Crystal record: BeAl2Te3Se (P1)

BeAl2Te3Se was built from BeAl2Te4 (I-4; itself a constructed crystal) by replacing 25% of the Te by Se in an ordered pattern.

How was it computed?
We optimised the atoms and lattice with plane-wave r2SCAN in our DFT code. We then ran the hybrid HSE06 (VASP) on the result. For comparison we relaxed it with PBEsol (our DFT code).

Computing times, on virtual CPUs of a shared AMD EPYC server
Method | k-points | One run
r2SCAN (our DFT code) | 6×6×6 | 3.7 min on 1 CPU
PBEsol (our DFT code) | 6×6×6 | 1.9 min on 1 CPU
r2SCAN+rVV10 (our DFT code) | 6×6×6 | 87 s on 1 CPU
TASK (GPAW) | 6×6×6 | not given
HSE06 (VASP) | 3×3×3 | not given
One run is the wall time to compute the 7-atom cell from scratch, at fixed geometry with those k-points, plus any analysis of its bands, orbitals and charges, which differs between methods.

Spin-orbit coupling is left out of the properties listed below, though the crystal holds Te.

Where are the atoms?
The crystal is triclinic (P1). Its primitive cell in extended XYZ format, in Å:
7
Lattice="-2.8974 2.8244 5.7803 2.835 -2.894 5.784 2.9421 2.9386 -5.8151" pbc="T T T"
Be 0.105 5.681 -0.084
Al 2.838 2.958 -0.07
Al 2.934 0.079 2.942
Se -1.502 1.484 4.382
Te 1.571 1.394 7.228
Te 4.352 1.354 -1.532
Te 1.29 1.46 1.442

Be has 1 Se at 2.28 and 3 Te at 2.47 to 2.50 Å; Al has 1 Se at 2.43 to 2.44 and 3 Te at 2.62 to 2.65 Å.

What does the calculation predict?
Property | r2SCAN | HSE06 | PBEsol
Band gap (eV) | 2.11 | 2.45 | 1.54
Formation energy (eV/atom) | −0.632 | n/a | −0.474
Volume per atom (Å³) | 27.50 | n/a | 26.58
Mean static permittivity | 9.0 | n/a | 10.2
Bulk modulus (GPa) | n/a | n/a | 40
Harmonic-mean electron mass (m_e) | 0.360 | n/a | 0.367

In r2SCAN the gap is nearly direct; the valence edge is mainly Te p.

What is known of its stability?
At 0 K, r2SCAN finds no imaginary vibration at the zone centre. Its r2SCAN energy of mixing from BeAl2Te4 and BeAl2Se4 in the I-4 structure is +16 meV/atom.